Relaxed surfaces of Tl2CdInTa3HgO14 (P-1)

Miller indices refer to the conventional cell with roughly a = 7.5 Å, b = 7.3 Å, c = 7.4 Å, alpha = 119.8°, beta = 120.9°, gamma = 90.0°. A slab's termination, or an adsorbate's site, needn't be the most stable one. Unless it was free, the lattice is the bulk crystal's, which may come from another functional.

A (10-1) slab (4 Cd, 4 Hg, 4 In, 56 O, 12 Ta and 8 Tl atoms), relaxed in r2SCAN+rVV10 with the first 34 atoms held:
88
Lattice="7.3955 0 0 0.0689 12.7151 0 0 0 26.9825" pbc="T T F"
Ta 1.812 0.924 11.654
Ta 5.51 0.924 11.654
In 3.678 4.103 11.654
Tl 7.376 4.103 11.654
Ta 1.846 7.282 11.654
Ta 5.544 7.282 11.654
Tl 3.712 10.46 11.654
In 7.41 10.46 11.654
O 7.356 0.972 12.211
O 5.371 2.842 12.174
O 1.974 2.85 12.177
O 3.693 7.329 12.211
O 1.708 9.199 12.174
O 5.706 9.208 12.177
O 5.027 0.44 13.488
O 2.257 0.456 13.495
O 1.364 6.797 13.488
O 5.99 6.814 13.495
O 7.357 4.306 13.805
O 3.694 10.663 13.805
O 3.751 4.176 13.976
O 0.088 10.534 13.976
Cd 1.802 2.976 14.673
Tl 5.5 2.976 14.673
Hg 3.668 6.154 14.673
Ta 7.366 6.154 14.673
Tl 1.836 9.333 14.673
Cd 5.534 9.333 14.673
Ta 3.702 12.512 14.673
Hg 7.4 12.512 14.673
O 7.248 1.775 15.369
O 3.585 8.132 15.369
O 3.642 1.645 15.541
O 7.374 8.003 15.541
O 0.932 3.025 7.438
O 2.911 9.362 7.405
O 0.164 0.084 7.994
O 3.439 6.406 8.042
O 7.331 6.217 8.072
O 3.97 12.601 8.062
Hg 7.314 8.209 8.517
Hg 3.8 1.879 8.555
Tl 1.706 4.938 8.576
Cd 2.031 11.286 8.587
Ta 0.186 1.86 8.668
Ta 3.495 8.209 8.685
Tl 5.689 11.583 8.8
Cd 5.431 5.287 8.871
O 7.319 10.17 9.217
O 3.649 3.807 9.262
O 7.258 3.83 9.599
O 3.838 10.188 9.608
O 5.113 7.801 9.748
O 5.989 1.485 9.784
O 1.584 1.61 9.818
O 2.071 8.035 9.84
O 2.087 5.421 11.027
O 1.616 11.769 11.038
O 3.672 0.754 11.136
O 7.383 7.115 11.146
O 5.828 11.745 11.123
O 5.29 5.38 11.167
O 1.43 5.287 15.819
O 2.239 11.709 15.831
O 6.094 5.533 15.938
O 4.98 11.875 15.933
O 5.784 3.201 16.972
O 5.112 9.545 16.953
O 3.806 5.654 17.294
O 7.216 11.963 17.324
In 7.07 1.538 17.5
In 3.836 7.941 17.52
Ta 1.848 5.288 17.627
Ta 1.788 11.648 17.627
O 1.424 9.783 17.685
O 2.238 3.455 17.828
Ta 5.626 5.036 17.907
Tl 7.202 8.458 17.948
Ta 5.379 11.323 17.881
Tl 3.793 2.1 17.965
O 1.555 0.83 18.117
O 1.982 7.176 18.165
O 5.308 0.711 18.357
O 0.118 5.158 18.407
O 5.633 7.103 18.36
O 3.503 11.501 18.441
O 6.193 10.292 19.137
O 4.867 4.009 19.18

A (01-1) slab (2 Cd, 2 Hg, 2 In, 28 O, 6 Ta and 4 Tl atoms), relaxed in r2SCAN+rVV10 with the first 18 atoms held:
44
Lattice="7.2999 0 0 3.5631 6.4538 0 0 0 26.7927" pbc="T T F"
O 3.027 1.783 11.213
Tl 0 0 11.653
Ta 3.65 0 11.653
Ta 1.782 3.227 11.653
Tl 5.431 3.227 11.653
O 7.836 4.671 12.092
O 5.407 0.856 12.246
O 3.29 4.203 12.512
O 8.599 2.379 13.317
O 3.05 0.185 13.476
O 5.535 3.342 13.88
O 3.84 6.381 14.047
Ta 1.792 1.083 14.665
Cd 5.442 1.083 14.665
In 3.573 4.31 14.665
Hg 7.223 4.31 14.665
O 3.306 2.238 15.283
O 8.911 5.278 15.451
O 5.755 0.505 7.569
O 7.825 4.09 7.912
O 1.837 1.153 8.163
In 7.192 1.965 8.616
Hg 3.54 2.199 8.588
Ta 8.933 5.447 8.64
Cd 5.418 5.472 8.869
O 5.286 3.169 9.255
O 10.668 6.258 9.477
O 7.671 6.268 9.731
O 9.521 4.079 9.964
O 7.481 2.27 10.812
O 5.514 5.522 11.186
O 7.644 1.95 15.779
O 5.704 6.319 16.114
O 3.786 4.679 16.76
O 6.478 3.89 17.321
O 5.495 1.355 17.478
Ta 7.316 2.221 17.555
Tl 8.824 5.446 17.625
Tl 3.751 2.627 17.778
Ta 5.32 5.501 17.961
O 8.952 3.192 18.115
O 0.67 0.608 18.421
O 7.034 6.152 18.591
O 4.605 4.221 19.123

A (10-1) slab (6 Cd, 6 Hg, 6 In, 84 O, 18 Ta and 12 Tl atoms), relaxed in r2SCAN+rVV10 with the first 52 atoms held:
132
Lattice="7.3955 0 0 0.0689 12.7151 0 0 0 33.0203" pbc="T T F"
O 5.027 0.44 13.488
O 2.257 0.456 13.495
O 1.364 6.797 13.488
O 5.99 6.814 13.495
O 7.357 4.306 13.805
O 3.694 10.663 13.805
O 3.751 4.176 13.976
O 0.088 10.534 13.976
Cd 1.802 2.976 14.673
Tl 5.5 2.976 14.673
Hg 3.668 6.154 14.673
Ta 7.366 6.154 14.673
Tl 1.836 9.333 14.673
Cd 5.534 9.333 14.673
Ta 3.702 12.512 14.673
Hg 7.4 12.512 14.673
O 7.248 1.775 15.369
O 3.585 8.132 15.369
O 3.642 1.645 15.541
O 7.374 8.003 15.541
O 1.346 5.495 15.851
O 5.972 5.511 15.858
O 2.309 11.869 15.858
O 5.079 11.852 15.851
O 3.643 4.979 17.135
O 7.375 11.337 17.135
O 1.63 3.101 17.169
O 5.628 3.109 17.171
O 1.964 9.467 17.171
O 5.362 9.458 17.169
Tl 3.624 1.848 17.692
In 7.321 1.848 17.692
Ta 1.792 5.027 17.692
Ta 5.49 5.027 17.692
In 3.658 8.206 17.692
Tl 7.356 8.206 17.692
Ta 1.826 11.385 17.692
Ta 5.524 11.385 17.692
O 1.619 0.587 18.212
O 5.617 0.596 18.214
O 7.336 5.074 18.249
O 5.352 6.945 18.212
O 1.954 6.953 18.214
O 3.673 11.432 18.249
O 5.007 4.543 19.525
O 2.237 4.559 19.533
O 1.344 10.9 19.525
O 5.97 10.917 19.533
O 3.605 2.051 19.843
O 7.337 8.409 19.843
O 7.395 1.922 20.014
O 3.731 8.279 20.014
O 2.919 9.393 7.441
O 0.929 3.046 7.46
O 0.254 0.079 8.031
O 7.28 6.204 8.072
O 3.331 6.417 8.091
O 4.011 12.583 8.081
Hg 7.293 8.196 8.518
Hg 3.819 1.867 8.568
Tl 1.674 4.934 8.574
Cd 2.045 11.289 8.594
Ta 0.223 1.849 8.694
Ta 3.45 8.219 8.727
Cd 5.424 5.268 8.922
Tl 5.695 11.551 8.852
O 7.316 10.156 9.234
O 3.661 3.798 9.278
O 7.272 3.836 9.653
O 5.095 7.803 9.726
O 3.832 10.192 9.674
O 6.008 1.492 9.77
O 1.609 1.654 9.861
O 2.031 8.114 9.897
O 3.702 0.806 11.115
O 2.102 5.423 11.055
O 7.357 7.16 11.111
O 1.611 11.766 11.075
O 5.223 5.397 11.209
O 5.906 11.759 11.167
Ta 5.543 0.93 11.641
In 3.653 4.024 11.639
Ta 5.514 7.292 11.639
Ta 1.847 0.867 11.678
Tl 7.367 3.973 11.712
Ta 1.803 7.221 11.669
Tl 3.72 10.327 11.721
In 7.448 10.392 11.687
O 3.659 7.508 12.141
O 7.393 1.133 12.174
O 5.342 2.823 12.222
O 5.754 9.191 12.218
O 2.013 2.843 12.258
O 1.676 9.186 12.297
Cd 5.482 0.71 20.551
Tl 5.494 7.126 20.567
Hg 3.697 10.259 20.64
Tl 1.866 0.943 20.74
Hg 7.269 3.895 20.65
Cd 1.723 7.263 20.712
Ta 3.568 4.064 20.795
Ta 7.413 10.422 20.797
O 3.734 12.225 21.336
O 7.064 5.865 21.362
O 3.722 5.761 21.66
O 7.241 12.113 21.659
O 5.013 3.042 21.858
O 2.269 3.265 21.934
O 5.952 9.417 21.866
O 1.315 9.641 21.942
O 1.317 7.305 22.948
O 2.047 0.932 22.969
O 0.023 3.417 23.307
O 3.509 9.685 23.355
In 7.421 5.71 23.503
In 3.443 11.979 23.452
Ta 5.467 3.026 23.654
Ta 5.478 9.382 23.654
O 5.122 7.529 23.837
O 5.876 1.217 23.935
Ta 1.848 2.8 23.91
Ta 1.658 9.063 23.893
Tl 3.487 6.198 24.078
O 5.31 11.282 24.149
Tl 0.108 12.558 24.066
O 5.598 4.91 24.23
O 1.853 4.864 24.343
O 1.671 11.178 24.342
O 3.719 2.925 24.419
O 7.202 9.281 24.474
O 1.114 1.736 25.174
O 2.443 8.001 25.152

A (01-1) slab (3 Cd, 3 Hg, 3 In, 42 O, 9 Ta and 6 Tl atoms), relaxed in r2SCAN+rVV10 with the first 27 atoms held:
66
Lattice="7.2999 0 0 3.5631 6.4538 0 0 0 32.8183" pbc="T T F"
O 3.29 4.203 12.512
O 8.599 2.379 13.317
O 3.05 0.185 13.476
O 5.535 3.342 13.88
O 3.84 6.381 14.047
Ta 1.792 1.083 14.665
Cd 5.442 1.083 14.665
In 3.573 4.31 14.665
Hg 7.223 4.31 14.665
O 3.306 2.238 15.283
O 8.911 5.278 15.451
O 7.833 1.981 15.855
O 5.847 6.241 16.014
O 3.856 4.417 16.819
O 5.476 1.31 17.085
O 6.61 3.949 17.239
Tl 3.583 2.166 17.678
Ta 7.233 2.166 17.678
Ta 5.365 5.393 17.678
Tl 9.015 5.393 17.678
O 0.556 0.383 18.118
O 1.69 3.022 18.271
O 6.873 6.369 18.537
O 4.882 4.545 19.343
O 6.633 2.351 19.501
O 9.118 5.508 19.905
O 3.86 2.094 20.073
O 5.894 0.392 7.568
O 7.89 4.072 7.943
O 1.768 1.136 8.169
Hg 3.492 2.174 8.518
In 7.146 2.012 8.608
Ta 8.938 5.439 8.7
Cd 5.316 5.51 8.938
O 5.229 3.182 9.107
O 7.625 6.263 9.724
O 10.583 6.448 9.695
O 2.374 4.093 9.945
O 7.411 2.56 10.766
O 2.927 1.75 11.172
O 5.562 5.431 11.225
Tl 5.358 3.205 11.62
Ta 9.036 3.222 11.568
Ta 3.644 0.011 11.696
Tl 3.498 6.319 11.804
O 8.121 4.86 12.14
O 5.336 1.016 12.21
Cd 1.824 3.283 20.573
In 3.518 0.09 20.694
Hg 7.189 0.065 20.651
Ta 5.434 3.198 20.73
O 1.528 1.135 21.27
O 6.788 4.506 21.405
O 3.886 4.045 21.788
O 5.753 1.996 22.143
O 3.658 0.516 22.797
O 9.923 6.021 23.226
Tl 1.559 1.21 23.532
Ta 3.543 4.391 23.545
O 9.018 3.527 23.571
Tl 7.271 4.842 23.766
Ta 5.333 1.2 23.997
O 5.148 5.401 24.077
O 4.266 2.792 24.402
O 7.053 1.748 24.601
O 8.156 6.367 25.136
